Relaxed structures: amorphous SiO2/HfO2 with an oxide layer of 75% Ce and 25% Nd

Each slab has the added oxide between SiO2 below and HfO2 above. Learned potentials melted, quenched and relaxed it. DFT then relaxed only its middle, for up to 12 steps.

A slab (Ce6Hf24Nd2O111Si24), relaxed in r2SCAN:
167
Lattice="10.5 0 0 0 10.5 0 0 0 30" pbc="T T F"
O 3.533 9.895 5.449
O 1.272 0.677 5.538
O 3.287 2.171 5.505
O 3.229 7.18 5.798
O 9.991 2.781 5.892
O 2.45 4.68 6.015
Si 2.821 0.724 6.052
O 9.232 0.253 6.241
O 5.011 3.895 6.192
Si 0.002 1.269 6.299
O 7.404 2.807 6.348
Si 3.462 3.5 6.412
Si 3.416 8.642 6.479
Si 2.376 6.126 6.71
Si 8.826 3.444 6.819
O 8.62 5.064 6.918
O 0.836 6.633 6.872
Si 6.089 3.212 7.196
O 1.993 8.897 7.275
O 4.726 8.61 7.412
O 7.237 9.408 7.366
Si 8.752 9.887 7.54
O 6.768 6.92 7.612
O 3.221 0.674 7.658
O 9.786 8.64 7.713
Si 0.744 7.982 7.802
O 0.48 1.343 7.858
O 5.498 1.942 8.018
O 3.233 3.182 8.011
Si 7.53 5.58 8.034
Si 6.188 8.374 8.03
O 6.457 4.384 8.247
O 3.021 6.167 8.225
O 9.069 2.975 8.361
Si 3.953 1.817 8.56
O 8.807 0.345 8.86
Si 9.789 1.639 8.919
O 1.13 7.622 9.327
O 8.133 5.8 9.528
O 6.09 8.59 9.62
Si 2.476 6.761 9.655
O 3.901 1.563 10.129
O 3.654 7.691 10.268
O 10.402 1.759 10.396
O 2.031 5.665 10.741
Si 4.991 8.409 10.778
Si 8.399 5.084 10.953
O 7.802 3.584 11.089
O 9.98 5.062 11.172
O 6.302 1.456 11.282
Si 4.765 1.005 11.377
O 4.577 9.867 11.397
Si 0.789 5.788 11.812
Si 10.298 1.267 11.956
O 5.644 7.596 11.994
Si 7.427 2.344 12.071
O 7.648 5.881 12.184
O 0.507 7.316 12.185
O 8.716 1.415 12.341
O 0.225 10.252 12.253
O 8.147 8.498 12.53
Si 7.075 7.342 12.732
O 4.111 1.413 12.782
O 0.715 2.289 12.823
O 1.207 4.893 13.077
Hf 10.015 8.65 13.306
O 6.905 2.783 13.537
Si 0.92 3.518 13.873
Ce 3.57 9.837 13.92
O 6.729 6.979 14.269
O 9.485 6.903 14.509
Ce 4.31 2.765 14.65
O 5.307 4.623 14.604
O 1.29 8.84 14.566
O 5.58 9.656 14.58
Ce 7.354 4.853 14.712
O 2.23 3.327 14.81
O 10.072 3.624 14.794
O 9.238 10.072 14.813
O 3.588 7.743 15.095
O 3.274 0.72 15.235
Ce 7.233 0.47 15.33
Si 2.073 7.85 15.639
O 5.783 1.887 15.915
O 1.26 6.469 15.88
Si 10.104 6.693 15.983
Nd 5.679 7.707 16.218
O 6.782 5.53 16.605
Ce 0.051 10.131 16.617
O 9.477 5.375 16.724
O 0.843 1.705 16.756
O 8.57 1.944 16.765
Hf 10.181 3.321 16.811
O 9.91 8.111 16.761
O 2.101 8.815 16.933
O 7.13 9.453 16.942
O 1.094 3.934 18.303
Nd 2.497 1.815 18.439
O 6.317 7.364 18.485
O 9.139 3.546 18.647
O 3.745 3.872 18.627
O 3.688 7.043 18.631
O 1.144 10.366 18.648
O 9.116 10.497 18.619
Ce 7.673 5.419 18.657
O 3.79 10.302 18.659
Hf 7.947 1.814 18.783
O 1.143 7.03 18.784
O 8.821 7.252 18.919
Hf 2.365 8.739 19.003
Hf 7.607 8.962 18.995
O 6.53 3.208 19.065
Hf 2.37 5.412 19.058
O 6.593 0.427 19.254
Hf 4.966 3.735 20.193
Hf 5.057 7.133 20.178
Hf 10.38 0.067 20.273
O 0.986 1.906 20.251
Hf 10.395 3.627 20.278
O 6.165 5.443 20.288
Hf 10.285 7.104 20.297
Hf 4.936 10.466 20.253
O 6.202 8.806 20.493
O 8.909 1.836 20.637
O 4.077 1.859 20.586
O 1.038 5.277 20.579
O 0.974 8.822 20.569
O 8.997 5.307 20.678
O 3.667 5.401 20.708
O 3.664 8.773 20.707
O 8.936 8.966 20.728
O 4.859 0.107 22.364
O 10.11 0.097 22.378
O 4.86 3.604 22.364
O 10.112 3.599 22.38
O 4.861 7.106 22.36
O 10.112 7.101 22.381
O 2.332 0.101 22.559
O 7.584 0.11 22.57
O 2.334 3.604 22.562
O 7.586 3.607 22.569
O 2.332 7.104 22.558
O 7.588 7.109 22.569
Hf 3.451 1.853 22.845
Hf 3.45 5.356 22.845
Hf 3.45 8.854 22.843
Hf 8.702 1.857 22.865
Hf 8.703 5.357 22.865
Hf 8.702 8.859 22.863
Hf 6.112 7.108 23.949
Hf 0.87 0.1 23.958
Hf 6.111 0.109 23.952
Hf 0.872 3.6 23.959
Hf 6.112 3.608 23.952
Hf 0.87 7.102 23.959
O 4.821 1.86 24.32
O 10.08 1.851 24.333
O 10.075 5.349 24.338
O 4.82 5.361 24.319
O 4.82 8.858 24.317
O 10.075 8.857 24.337
O 2.022 1.85 24.377
O 7.263 1.86 24.387
O 2.018 5.355 24.377
O 7.26 5.359 24.382
O 2.019 8.848 24.377
O 7.26 8.86 24.383

A slab (Ce6Hf24Nd2O111Si24), relaxed in r2SCAN:
167
Lattice="10.5 0 0 0 10.5 0 0 0 29" pbc="T T F"
O 6.418 1.572 5.121
O 6.151 4.342 5.147
O 4.098 6.416 5.122
O 1.29 6.825 5.166
O 8.534 3.008 5.294
O 9.166 7.465 5.266
O 7.341 9.453 5.428
O 0.769 2.7 5.693
Si 6.956 3.012 5.69
O 6.619 6.899 5.698
O 4.811 10.078 5.686
O 10.021 4.987 5.756
Si 5.498 5.743 5.754
Si 6.309 0.128 5.88
Si 10.364 6.546 5.896
Si 2.75 7.057 5.861
Si 7.791 7.989 5.981
Si 9.867 3.431 6.101
O 2.774 8.665 6.092
O 2.642 0.963 6.151
Si 3.431 10.082 6.515
Si 2.055 2.389 6.649
O 3.116 3.634 6.67
O 6.863 2.955 7.324
O 5.06 5.32 7.261
O 2.64 6.227 7.255
O 6.517 0.387 7.465
O 10.346 6.828 7.508
Si 3.524 4.917 7.614
O 8.091 8.083 7.589
O 9.66 3.035 7.676
O 3.594 10.123 8.121
O 1.585 2.335 8.207
Si 6.589 1.735 8.351
Si 9.029 7.041 8.428
O 8.13 5.674 8.602
Si 0.268 3.053 8.911
O 5.13 2.125 8.983
O 3.621 4.449 9.152
O 7.701 1.549 9.469
O 0.671 4.476 9.503
Si 4.038 9.729 9.611
Si 4.794 3.487 9.795
O 6.233 4.216 9.941
Si 7.141 5.547 9.912
O 6.116 6.817 9.862
O 9.51 7.6 9.856
O 3.744 8.123 9.93
O 5.62 9.859 9.929
O 10.136 2.163 10.155
O 9.353 10.169 10.295
Si 8.877 1.231 10.519
O 3.175 0.148 10.642
Si 4.818 7.206 10.768
Si 9.685 8.743 10.993
Nd 1.587 5.757 11.11
O 4.175 3.037 11.181
O 8.015 5.594 11.269
O 4.038 5.957 11.399
O 0.72 8.506 11.484
Ce 6.709 9.736 11.759
O 8.103 1.213 11.963
O 5.415 7.949 12.105
Si 3.43 0.408 12.228
O 8.646 8.59 12.214
O 5.043 0.505 12.46
O 10.335 5.226 12.594
Si 3.571 3.22 12.665
Si 8.718 5.247 12.707
O 2.455 4.371 12.78
O 2.851 1.776 12.888
Si 1.457 8.591 12.971
O 2.588 9.755 12.988
O 2.19 7.167 13.133
O 7.999 3.879 13.259
O 4.848 3.639 13.577
Ce 6.667 2.266 13.757
Ce 4.519 6.277 13.792
O 8.32 6.301 13.886
O 6.762 9.754 14.067
O 0.414 8.851 14.164
O 4.376 8.386 14.733
Ce 1.237 4.754 14.759
Nd 8.739 8.346 14.78
Si 5.452 9.58 15.085
O 4.598 0.462 15.205
O 3.152 6.034 15.274
O 2.376 3.039 15.41
O 6.96 2.916 15.547
O 5.985 6.205 15.496
O 10.029 4.055 15.563
Ce 7.952 4.914 15.919
O 0.726 6.757 15.977
Ce 2.357 8.091 16.035
Hf 2.957 1.325 16.194
O 6.201 9.078 16.431
O 1.693 10.201 16.399
O 8.7 6.832 16.489
Hf 5.51 6.852 17.395
O 7.037 0.975 17.696
O 4.002 8.524 17.696
O 4.172 1.16 17.781
O 1.708 1.856 17.776
O 4.087 5.556 17.787
Hf 10.297 6.728 17.836
O 9.517 8.871 17.776
O 9.305 4.771 17.921
O 9.716 1.592 17.993
O 6.84 5.524 18.029
Hf 5.719 10.167 18.241
Hf 0.355 10.432 18.157
O 1.273 5.273 18.329
O 1.426 8.05 18.267
Hf 0.338 3.364 18.405
O 6.513 8.137 18.727
Hf 8.067 1.507 19.33
Hf 3.095 4.974 19.389
Hf 3.042 1.657 19.456
O 7.004 3.159 19.529
Hf 7.992 4.785 19.499
Hf 2.984 8.644 19.467
Hf 8.262 8.715 19.483
O 1.79 10.397 19.519
O 9.252 6.845 19.739
O 1.743 3.269 19.791
O 4.215 3.325 19.893
O 4.29 10.25 19.897
O 6.997 10.318 19.866
O 9.573 10.323 19.9
O 9.528 3.318 19.958
O 3.838 6.846 19.992
O 3.046 1.567 21.579
O 8.296 1.567 21.582
O 3.046 5.069 21.579
O 8.296 5.068 21.581
O 3.047 8.567 21.578
O 8.296 8.565 21.581
O 0.323 1.564 21.781
O 5.575 1.566 21.777
O 0.324 5.064 21.779
O 5.575 5.065 21.776
O 0.324 8.564 21.778
O 5.574 8.566 21.775
Hf 4.463 3.317 22.062
Hf 9.712 3.313 22.067
Hf 4.462 6.816 22.061
Hf 9.711 6.813 22.066
Hf 4.463 10.317 22.063
Hf 9.713 10.312 22.066
Hf 1.799 1.563 23.166
Hf 7.048 1.565 23.166
Hf 1.799 5.063 23.166
Hf 7.049 5.065 23.166
Hf 1.8 8.562 23.165
Hf 7.048 8.565 23.165
O 3.095 3.315 23.534
O 8.344 3.317 23.54
O 3.096 6.816 23.537
O 8.345 6.816 23.541
O 3.096 10.315 23.535
O 8.345 10.314 23.539
O 0.654 3.314 23.594
O 5.903 3.317 23.59
O 0.655 6.813 23.591
O 5.904 6.816 23.588
O 0.654 10.312 23.591
O 5.903 10.316 23.588

A slab (Ce6Hf24Nd2O111Si24), relaxed in r2SCAN:
167
Lattice="10.5 0 0 0 10.5 0 0 0 30" pbc="T T F"
O 2.559 4.74 5.445
O 5.259 4.156 5.514
O 4.433 6.752 5.458
O 10.474 4.151 5.782
Si 4.066 5.213 5.892
O 2.59 8.597 5.891
O 5.955 1.586 5.999
O 5.133 9.379 5.954
O 7.864 3.404 6.192
O 10.284 9.016 6.169
Si 4.122 8.143 6.297
Si 6.244 3.152 6.379
Si 1.242 4.993 6.396
O 0.971 6.608 6.428
O 7.634 10.082 6.455
Si 6.064 0.06 6.613
Si 1.165 8.214 6.599
Si 9.262 3.897 6.856
Si 8.955 9.348 7.095
O 3.843 5.244 7.491
O 9.126 5.378 7.498
O 8.441 7.936 7.669
O 5.896 3.523 7.925
O 1.379 4.453 7.948
O 4.256 7.725 7.896
O 5.434 0.229 8.112
O 9.848 2.943 8.071
O 1.408 8.662 8.132
O 6.817 6.023 8.272
Si 8.358 6.497 8.348
O 9.446 10.3 8.309
Si 3.867 6.323 8.685
Si 0.545 3.571 9.045
Si 6.134 4.733 8.986
O 3.326 9.657 9.289
O 1.403 2.241 9.432
Si 4.554 0.149 9.482
O 2.611 6.824 9.516
Si 2.293 8.432 9.46
O 4.849 5.482 9.677
Si 9.195 0.166 9.869
O 3.924 1.59 9.94
O 8.865 6.645 9.875
O 7.057 4.096 10.145
O 7.746 10.081 10.22
O 0.274 4.446 10.358
O 9.218 1.688 10.506
Si 2.482 1.94 10.6
O 10.295 9.908 10.738
O 5.312 10.11 10.823
O 6.795 7.81 11.034
O 1.842 8.559 11.008
Si 8.204 7.006 11.318
Si 6.716 9.41 11.262
O 2.503 3.355 11.449
O 1.942 0.7 11.513
Si 1.091 9.816 11.68
Si 1.066 4.134 11.754
Si 7.117 4.274 11.759
Si 9.276 2.115 12.087
O 7.902 5.635 12.105
O 9.092 7.926 12.264
O 0.158 2.937 12.425
O 8.019 3.082 12.412
O 5.664 4.273 12.398
O 1.235 5.345 12.71
O 6.942 9.803 12.818
O 9.352 0.952 13.186
O 0.819 9.441 13.217
O 3.355 1.776 13.558
O 4.241 8.65 13.618
Ce 4.923 0.263 13.819
Ce 4.326 3.748 13.946
Ce 9.011 9.32 13.918
Nd 1.428 7.14 14.009
O 5.916 2.084 14.125
O 3.746 6.069 14.176
Ce 1.135 1.818 14.619
Si 4.31 7.49 14.739
O 9.781 7.633 15.011
O 10.114 2.7 15.392
Nd 7.751 2.846 15.473
O 5.752 7.358 15.474
O 2.825 3.203 15.669
O 1.368 0.071 15.761
O 5.606 4.131 15.848
O 3.052 7.965 15.767
O 8.244 10.109 15.836
O 4.426 0.159 15.909
O 1.119 5.973 16.036
O 8.135 5.209 16.212
Hf 6.234 5.85 16.669
Hf 9.75 6.424 16.679
Hf 2.892 10.128 16.907
O 7.066 1.886 17.265
O 4.27 5.75 17.331
O 8.266 7.92 17.431
Si 8.222 9.607 17.373
Ce 3.733 3.452 17.51
Hf 2.472 6.762 17.482
O 0.522 7.666 17.804
O 2.67 1.218 18.203
O 2.193 4.703 18.216
O 3.172 8.586 18.213
O 6.856 9.759 18.326
O 9.268 10.392 18.388
O 9.732 5.52 18.748
O 6.504 6.086 18.716
Hf 7.378 1.556 19.14
Hf 7.021 7.972 19.333
O 8.953 2.648 19.495
O 2.275 6.767 19.578
O 6.167 3.037 19.68
Hf 0.114 7.206 19.692
O 3.617 3.244 19.814
Hf 2.403 1.66 20.155
O 5.345 8.221 20.243
O 8.834 8.186 20.176
Hf 9.683 4.215 20.341
Hf 2.454 4.855 20.32
O 1.056 3.329 20.38
Hf 6.079 4.809 20.415
Ce 3.306 8.688 20.448
O 0.927 8.872 20.378
Hf 9.696 10.109 20.406
O 3.818 0.385 20.776
O 7.913 0.438 20.856
O 0.736 0.791 20.927
O 7.899 5.408 20.922
O 4.309 5.643 20.931
O 0.617 5.732 21.003
O 2.557 4.432 22.567
O 6.058 4.432 22.567
O 9.559 4.432 22.566
O 2.558 9.681 22.568
O 6.057 9.681 22.568
O 9.56 9.681 22.569
O 2.558 1.706 22.76
O 6.058 1.707 22.763
O 9.555 1.707 22.76
O 2.557 6.958 22.759
O 6.058 6.958 22.762
O 9.557 6.957 22.76
Hf 0.807 5.842 23.049
Hf 4.307 5.843 23.049
Hf 7.807 5.843 23.049
Hf 0.806 0.592 23.05
Hf 4.307 0.592 23.051
Hf 7.807 0.592 23.052
Hf 2.558 3.178 24.15
Hf 9.557 3.179 24.15
Hf 6.058 3.179 24.15
Hf 2.558 8.428 24.151
Hf 6.058 8.428 24.152
Hf 9.559 8.428 24.152
O 0.806 4.472 24.523
O 4.306 4.472 24.523
O 7.809 4.472 24.523
O 0.808 9.722 24.526
O 4.307 9.722 24.526
O 7.807 9.721 24.525
O 0.807 2.031 24.573
O 4.308 2.031 24.576
O 7.807 2.03 24.578
O 0.808 7.28 24.575
O 4.307 7.28 24.575
O 7.808 7.28 24.577

A slab (Ce6Hf24Nd2O111Si24), relaxed in r2SCAN:
167
Lattice="10.5 0 0 0 10.5 0 0 0 29" pbc="T T F"
O 8.712 0.802 5.015
O 0.924 1.578 5.13
O 3.571 0.845 5.182
O 3.072 6.178 5.171
O 9.361 3.34 5.257
O 2.744 3.464 5.271
O 6.132 10.405 5.413
O 8.337 8.736 5.456
Si 9.87 1.815 5.595
O 0.664 5.128 5.578
O 4.128 8.732 5.641
Si 2.43 1.911 5.699
O 8.807 6.131 5.666
Si 2.249 4.91 5.819
Si 7.721 10.218 5.758
Si 4.583 10.281 5.94
Si 9.651 4.77 6.001
Si 3.612 7.319 6.227
Si 8.448 7.494 6.497
O 4.711 6.505 7.105
O 9.931 1.533 7.198
O 7.008 7.413 7.191
O 2.352 7.602 7.237
O 2.51 1.845 7.326
O 2.392 4.998 7.444
O 7.852 10.403 7.371
O 4.439 0.126 7.543
O 9.295 4.494 7.573
O 9.434 7.773 7.775
O 7.606 2.42 7.867
O 6.715 4.896 7.955
Si 6.062 6.389 7.966
Si 8.604 1.15 8.052
Si 3.667 1.329 8.345
Si 7.96 3.932 8.326
Si 2.115 6.365 8.276
O 4.771 2.489 8.721
O 0.722 6.569 8.942
Si 10.076 7.663 9.25
O 3.132 6.349 9.517
O 5.85 6.881 9.512
O 2.967 0.562 9.571
O 8.75 0.691 9.584
O 10.485 9.182 9.708
O 8.2 4.061 9.912
Si 4.991 2.962 10.327
O 5.15 4.557 10.374
Si 9.977 0.029 10.498
O 0.509 1.3 10.536
O 9.559 6.791 10.537
O 5.137 10.059 10.629
O 0.503 4.176 10.659
O 2.799 8.656 10.764
Si 3.539 10.106 10.753
Si 5.532 6.046 10.873
Si 2.851 7.063 10.925
O 6.291 2.311 11.051
O 3.715 2.663 11.312
Si 0.085 5.685 11.296
Si 0.267 2.703 11.378
Ce 7.002 0.203 11.521
O 1.528 6.463 11.66
O 4.216 6.649 11.753
O 9.167 10.145 11.823
O 6.756 5.995 11.887
O 9.315 2.551 12.049
O 3.042 0.297 12.14
Ce 7.894 4.172 12.064
Si 2.923 1.869 12.488
O 1.434 2.584 12.553
O 9.734 5.268 12.581
O 6.501 9.221 12.937
O 6.828 1.069 13.729
O 3.371 2.013 14.035
O 5.325 4.489 13.987
O 1.085 10.48 14.134
Si 6.613 10.021 14.346
Ce 3.75 6.341 14.355
O 7.862 4.543 14.585
O 2.548 4.803 14.921
Si 6.422 5.212 14.976
O 9.607 2.227 15.096
Ce 5.38 2.331 15.097
Ce 1.188 3.076 15.103
O 6.008 6.753 15.081
O 5.265 10.128 15.226
Ce 9.955 10.352 15.166
O 7.801 9.479 15.293
O 3.516 7.922 15.5
Nd 2.859 10.185 15.843
O 10.463 4.491 16.205
O 0.626 8.773 16.225
O 1.155 1.297 16.329
Hf 8.524 3.462 16.271
O 6.162 4.486 16.411
O 4.272 1.666 16.603
O 7.055 2.008 16.629
Nd 5.863 8.324 16.992
O 1.902 3.163 17.918
O 4.585 6.481 17.944
O 4.416 9.991 17.888
O 9.795 2.849 18.034
O 8.17 4.59 17.978
O 9.778 10.343 17.992
O 1.844 10.153 18.139
Hf 5.743 1.155 18.177
Hf 0.493 4.689 18.191
O 10.26 6.612 18.165
Hf 0.431 8.576 18.165
O 6.974 9.944 18.336
Hf 0.795 1.409 18.393
O 7.133 6.959 18.411
O 5.067 3.21 18.466
Hf 6.021 5.082 18.453
O 2.167 5.112 19.324
O 2.019 8.097 19.373
O 7.332 1.641 19.482
Hf 3.335 3.247 19.495
Hf 8.645 6.447 19.517
Hf 8.48 10.362 19.537
Hf 3.452 6.705 19.6
Hf 3.315 10.047 19.582
Hf 8.484 3.238 19.652
O 2.22 1.493 19.814
O 9.45 8.445 19.859
O 4.678 1.166 19.966
O 9.972 4.768 20.017
O 9.878 1.4 20.086
O 7.281 4.873 20.128
O 4.604 4.98 20.1
O 4.538 8.412 20.118
O 3.444 3.131 21.702
O 8.698 3.15 21.702
O 3.449 6.621 21.708
O 8.701 6.649 21.701
O 3.443 10.144 21.711
O 8.695 10.138 21.71
O 0.721 3.143 21.904
O 5.972 3.14 21.89
O 0.728 6.643 21.901
O 5.974 6.637 21.891
O 0.722 10.14 21.916
O 5.968 10.142 21.906
Hf 4.852 1.392 22.192
Hf 10.109 1.393 22.194
Hf 4.853 4.887 22.186
Hf 10.108 4.895 22.187
Hf 4.86 8.386 22.189
Hf 10.108 8.39 22.199
Hf 2.192 3.139 23.291
Hf 7.437 3.145 23.282
Hf 2.192 6.635 23.293
Hf 7.442 6.64 23.282
Hf 2.193 10.138 23.3
Hf 7.44 10.142 23.29
O 1.042 1.393 23.724
O 3.482 1.392 23.668
O 6.29 1.398 23.715
O 8.728 1.399 23.656
O 1.039 4.893 23.72
O 3.482 4.878 23.662
O 6.287 4.891 23.712
O 8.729 4.899 23.653
O 1.044 8.385 23.73
O 3.484 8.382 23.656
O 6.293 8.388 23.714
O 8.732 8.391 23.666

A slab (Ce6Hf24Nd2O111Si24), relaxed in r2SCAN:
167
Lattice="10.5 0 0 0 10.5 0 0 0 30" pbc="T T F"
O 4.519 5.859 5.467
O 6.736 7.377 5.606
O 4.384 8.617 5.569
O 4.951 3.143 5.802
O 8.844 5.83 5.944
O 5.227 0.574 6.004
Si 5.155 7.275 5.99
O 8.979 3.137 6.143
O 2.621 10.382 6.256
O 0.638 4.596 6.401
Si 4.517 4.554 6.458
Si 8.043 7.101 6.541
Si 4.161 9.939 6.475
O 8.569 0.456 6.65
O 9.036 8.365 6.603
O 1.422 2.11 6.711
Si 9.541 4.578 6.66
Si 5.426 1.963 6.819
Si 8.461 1.982 7.165
O 3.075 4.313 7.152
Si 1.598 0.597 7.292
Si 1.624 3.633 7.265
O 6.899 2.22 7.384
Si 9.264 9.726 7.439
O 0.322 10.137 7.484
O 5.689 4.797 7.565
O 5.017 7.252 7.617
O 7.51 6.721 8.039
O 4.37 9.854 8.115
O 4.508 1.939 8.173
O 9.303 4.631 8.294
Si 6.006 6.187 8.337
O 9.339 2.092 8.546
O 2.257 0.732 8.77
O 1.1 3.578 8.818
O 8.564 9.489 8.907
Si 3.866 0.668 8.956
Si 10.008 3.449 9.179
O 5.699 6.02 9.892
O 4.37 0.409 10.438
Si 8.694 8.73 10.414
O 8.803 6.999 10.533
O 9.887 4.202 10.661
O 4.174 8.185 10.99
O 10.159 9.209 10.957
Si 8.964 5.523 11.245
O 7.461 9.294 11.293
O 2.205 9.892 11.322
Si 3.801 9.702 11.4
O 7.527 4.758 11.487
Ce 5.113 6.508 11.848
O 0.311 1.127 11.934
O 5.964 2.379 11.922
Si 0.71 9.994 11.887
O 8.314 2.399 12.418
Si 7.02 3.48 12.435
Ce 6.563 0.385 12.726
O 9.772 5.739 12.686
O 4.605 10.051 12.748
O 3.227 5.746 12.907
Si 9.627 1.599 12.983
Nd 1.452 3.979 13.037
O 2.957 2.365 13.201
O 0.825 9.213 13.323
O 9.068 0.133 13.379
O 7.589 6.849 13.388
O 6.428 4.242 13.736
O 5.202 7.531 13.688
O 10.234 2.691 14.005
Si 8.998 6.317 14.066
Si 3.462 1.506 14.445
Si 6.632 7.761 14.396
O 7.095 9.291 14.401
Si 2.984 6.159 14.503
O 2.556 0.095 14.639
Si 1.783 9.124 14.648
O 5.063 1.241 14.658
O 2.694 7.78 14.702
O 1.575 5.391 14.815
O 9.551 7.581 14.909
O 7.818 1.203 15.15
O 8.826 5.066 15.097
Hf 9.2 9.77 15.272
O 4.184 5.44 15.38
Hf 6.22 5.05 15.662
O 2.948 2.278 15.811
O 6.703 7 15.824
O 10.207 0.958 15.948
O 0.772 9.274 15.908
Hf 9.207 2.767 15.999
O 7.154 3.347 16.345
Ce 6.328 0.955 16.5
Hf 1.677 0.83 16.747
O 0.207 3.618 16.757
O 7.913 9.627 16.819
Nd 10.422 5.831 16.881
O 3.195 10.062 17.138
Ce 3.409 3.941 17.578
O 5.584 4.865 17.607
O 2.127 5.538 17.714
O 8.466 2.099 18.093
O 5.397 2.328 18.115
O 8.452 5.083 18.09
O 2.317 2.152 18.281
O 0.624 0.32 18.401
O 5.302 7.596 18.408
O 9.046 7.594 18.375
Hf 7.107 3.68 18.52
Hf 7.18 8.642 18.457
O 5.716 10.121 18.464
Hf 3.62 8.872 18.621
O 1.704 8.123 18.657
Hf 10.4 9.057 19.213
O 8.404 9.944 19.446
O 0.027 5.248 19.526
O 3.806 4.999 19.663
Ce 1.857 6.158 19.92
Hf 8.778 6.163 19.92
O 3.288 10.317 19.943
Ce 5.088 1.173 19.952
Hf 8.997 1.287 19.992
Hf 5.314 6.276 19.992
Hf 1.684 1.22 20.055
O 6.958 5.028 20.126
O 7.107 7.626 20.339
O 7.177 2.29 20.379
O 0.083 2.455 20.495
O 3.692 7.587 20.472
O 3.47 2.364 20.592
O 10.424 7.576 20.58
O 0.131 10.367 20.684
O 1.823 1.219 22.185
O 5.315 1.216 22.186
O 8.81 1.216 22.187
O 1.819 6.475 22.16
O 5.313 6.47 22.164
O 8.811 6.471 22.161
O 1.819 3.745 22.37
O 5.315 3.743 22.38
O 8.816 3.742 22.375
O 1.822 9.002 22.358
O 5.324 9 22.361
O 8.819 9 22.359
Hf 0.07 7.885 22.638
Hf 3.571 7.882 22.64
Hf 7.07 7.882 22.642
Hf 0.068 2.631 22.667
Hf 3.567 2.627 22.672
Hf 7.064 2.629 22.673
Hf 1.819 5.223 23.749
Hf 5.315 5.223 23.756
Hf 8.817 5.223 23.751
Hf 1.823 10.461 23.762
Hf 5.322 10.461 23.765
Hf 8.82 10.46 23.764
O 0.069 1.256 24.137
O 3.569 1.255 24.146
O 7.064 1.257 24.148
O 0.066 6.515 24.11
O 3.565 6.515 24.117
O 7.064 6.515 24.119
O 0.069 4.075 24.185
O 3.564 4.073 24.192
O 7.067 4.075 24.191
O 0.071 9.313 24.176
O 3.573 9.311 24.176
O 7.074 9.312 24.181
